Orthorhombic Bi2As2Se3O4 from first principles

This crystal was modelled from Bi4Se3O4 (Amm2; itself a constructed crystal) by replacing 50% of the Bi by As in an ordered pattern.

r2SCAN: meta-GGA DFT (VASP), gave the structure
G0W0@HSE06: many-body GW (VASP), at the r2SCAN geometry
PBEsol: plane-wave DFT (VASP), relaxed for itself

Computing times, on virtual CPUs of a shared Intel Xeon server
Method | k-points | One run
r2SCAN (VASP) | 4×9×9 | not given
r2SCAN (GPAW) | 4×9×9 | 18 min on 8 CPUs
PBEsol (VASP) | 4×9×9 | not given
r2SCAN+rVV10 (VASP) | 4×9×9 | not given
SCAN+rVV10 (VASP) | 4×9×9 | not given
r2SCAN0 (VASP) | 2×5×5 | not given
HSE06 (VASP) | 2×5×5 | not given
G0W0@HSE06 (VASP) | 2×3×3 | not given
evGW0@r2SCAN (VASP) | 2×3×3 | not given
One run is the wall time to compute the 11-atom cell from scratch, at fixed geometry with those k-points, plus any analysis of its bands, orbitals and charges, which differs between methods.

A machine-learned potential finds that this structure, once disturbed, distorts and gains at least 120 meV per atom. The G0W0@HSE06 k-mesh misses a band edge, which was reached by a step of 0.08 eV along the r2SCAN bands. Spin-orbit coupling is left out of the properties listed below, though the crystal holds Bi.

The crystal is orthorhombic, Amm2 (No. 38), with a = 8.090 Å, b = 3.737 Å, c = 13.523 Å. Its sites are O 2a (0, 0, 0.5777), 2b (1/2, 0, 0.5970), 4c (0.208, 0, 0.0840); Se 2a (0, 0, 0.2926), 4c (0.349, 0, 0.3761); As 2a (0, 0, 0.0189), 2b (1/2, 0, 0.9984); Bi 4c (0.233, 0, 0.6830). Bi has 4 O at 2.31 to 2.46 and 2 Se at 3.04 Å.

Property | r2SCAN | G0W0@HSE06 | PBEsol
Band gap (eV) | 0.27 | 0.69 | 0.00
Formation energy (eV/atom) | −0.632 | n/a | −0.682
Volume per atom (Å³) | 18.58 | n/a | 17.61

The self-consistent evGW0@r2SCAN in the program VASP gives a band gap of 0.59 eV. r2SCAN0 typically makes a semiconductor's gap 0.7 eV too wide. The hybrid r2SCAN0 in the program VASP disagrees on the band gap, giving 1.41 eV.

At 0 K, the machine-learned potential SevenNet-l3i5 finds it unstable, with imaginary vibration at the zone centre (down to 275i cm⁻¹).